Relaxed surfaces of W2Ir3Os3 (P21/m)

Miller indices refer to the conventional cell with roughly a = 4.8 Å, b = 5.5 Å, c = 8.8 Å, beta = 90.3°. A slab's termination, or an adsorbate's site, needn't be the most stable one. Unless it was free, the lattice is the bulk crystal's, which may come from another functional.

A (001) slab (6 Ir, 6 Os and 4 W atoms), relaxed in RPBE:
16
Lattice="4.8422 0 0 0 5.554 0 0 0 21.4428" pbc="T T F"
Ir 4.075 4.166 7.415
Os 4.077 1.389 7.462
Os 1.553 2.792 7.461
Os 1.553 5.539 7.461
W 0.786 1.389 9.52
W 0.779 4.166 9.542
Ir 3.242 0.002 9.621
Ir 3.242 2.775 9.621
Ir 1.558 2.779 11.822
Ir 1.558 5.552 11.822
W 4.021 1.389 11.901
W 4.014 4.166 11.923
Os 3.247 0.015 13.982
Ir 0.725 1.389 14.027
Os 3.247 2.762 13.982
Os 0.723 4.166 13.981

A (001) slab with N added as an adsorbate (12 Ir, 1 N, 12 Os and 8 W atoms), relaxed in RPBE with the first 16 atoms held:
33
Lattice="4.8422 5.554 0 -4.8422 5.554 0 0 0 21.4428" pbc="T T F"
Os -0.766 1.389 6.212
Os 1.553 2.792 6.211
Ir -0.767 4.166 6.165
Os -3.29 5.539 6.211
Os 1.553 5.539 6.211
Os -0.766 6.943 6.212
Os 1.553 8.346 6.211
Ir -0.767 9.72 6.165
W 0.786 1.389 8.27
W 0.779 4.166 8.292
W 0.786 6.943 8.27
W 0.779 9.72 8.292
Ir -1.601 2.775 8.371
Ir -1.601 5.556 8.371
Ir 3.242 5.556 8.371
Ir -1.601 8.329 8.371
W -0.798 1.384 10.638
Ir 1.572 2.775 10.586
Ir -3.271 5.556 10.574
Ir 1.572 5.556 10.586
W -0.798 6.947 10.638
Ir 1.571 8.329 10.574
W -0.846 4.166 10.655
W -0.829 9.72 10.669
Os -1.603 2.743 12.727
Os 0.65 4.166 12.726
Os -1.603 5.588 12.727
Ir 0.772 1.469 12.772
Os 3.18 5.597 12.785
Ir 0.772 6.862 12.772
Os -1.662 8.289 12.785
Os 0.834 9.72 12.753
N -0.782 9.72 13.824

A (001) slab with N added as an adsorbate (12 Ir, 1 N, 12 Os and 8 W atoms), relaxed in RPBE with the first 16 atoms held:
33
Lattice="4.8422 5.554 0 -4.8422 5.554 0 0 0 21.4428" pbc="T T F"
Os -0.766 1.389 6.212
Os 1.553 2.792 6.211
Ir -0.767 4.166 6.165
Os -3.29 5.539 6.211
Os 1.553 5.539 6.211
Os -0.766 6.943 6.212
Os 1.553 8.346 6.211
Ir -0.767 9.72 6.165
W 0.786 1.389 8.27
W 0.779 4.166 8.292
W 0.786 6.943 8.27
W 0.779 9.72 8.292
Ir -1.601 2.775 8.371
Ir -1.601 5.556 8.371
Ir 3.242 5.556 8.371
Ir -1.601 8.329 8.371
Ir 1.563 5.548 10.5
Ir 1.556 2.781 10.587
Ir -3.292 5.55 10.569
Ir 1.555 8.322 10.606
W -0.843 1.388 10.659
W -0.823 4.179 10.684
W -0.821 6.948 10.657
W -0.849 9.729 10.673
Os -1.563 2.818 12.732
Os -1.692 5.562 12.724
Os -1.571 8.284 12.726
Os 0.722 9.728 12.729
Ir 0.729 1.395 12.772
Os 0.759 4.061 12.797
Ir 0.744 7.057 12.845
Os 3.32 5.559 12.856
N 1.554 5.509 13.793

A (001) slab with O added as an adsorbate (12 Ir, 1 O, 12 Os and 8 W atoms), relaxed in RPBE with the first 16 atoms held:
33
Lattice="4.8422 5.554 0 -4.8422 5.554 0 0 0 21.4428" pbc="T T F"
Os -0.766 1.389 6.212
Os 1.553 2.792 6.211
Ir -0.767 4.166 6.165
Os -3.29 5.539 6.211
Os 1.553 5.539 6.211
Os -0.766 6.943 6.212
Os 1.553 8.346 6.211
Ir -0.767 9.72 6.165
W 0.786 1.389 8.27
W 0.779 4.166 8.292
W 0.786 6.943 8.27
W 0.779 9.72 8.292
Ir -1.601 2.775 8.371
Ir -1.601 5.556 8.371
Ir 3.242 5.556 8.371
Ir -1.601 8.329 8.371
W -0.803 1.375 10.64
Ir 1.574 2.778 10.581
W -0.842 4.166 10.65
Ir -3.274 5.554 10.575
Ir 1.573 5.553 10.58
W -0.802 6.956 10.64
Ir 1.568 8.331 10.575
W -0.828 9.72 10.674
Os -1.611 2.736 12.722
Os 0.649 4.164 12.723
Os -1.611 5.595 12.722
Os 0.832 9.719 12.747
Ir 0.771 1.449 12.772
Os 3.179 5.608 12.786
Ir 0.772 6.881 12.772
Os -1.664 8.276 12.786
O -0.797 9.72 13.948

A (001) slab with O added as an adsorbate (12 Ir, 1 O, 12 Os and 8 W atoms), relaxed in RPBE with the first 16 atoms held:
33
Lattice="4.8422 5.554 0 -4.8422 5.554 0 0 0 21.4428" pbc="T T F"
Os -0.766 1.389 6.212
Os 1.553 2.792 6.211
Ir -0.767 4.166 6.165
Os -3.29 5.539 6.211
Os 1.553 5.539 6.211
Os -0.766 6.943 6.212
Os 1.553 8.346 6.211
Ir -0.767 9.72 6.165
W 0.786 1.389 8.27
W 0.779 4.166 8.292
W 0.786 6.943 8.27
W 0.779 9.72 8.292
Ir -1.601 2.775 8.371
Ir -1.601 5.556 8.371
Ir 3.242 5.556 8.371
Ir -1.601 8.329 8.371
Ir 1.561 5.55 10.509
Ir 1.546 2.79 10.579
Ir -3.291 5.551 10.57
Ir 1.55 8.32 10.598
W -0.845 1.379 10.664
W -0.819 4.175 10.685
W -0.817 6.945 10.66
W -0.852 9.732 10.678
Os -1.567 2.807 12.727
Os -1.667 5.562 12.727
Os -1.581 8.286 12.718
Os 0.718 9.724 12.73
Ir 0.72 1.388 12.776
Os 0.737 4.055 12.794
Ir 0.731 7.053 12.841
Os 3.327 5.551 12.853
O 1.589 5.488 13.939
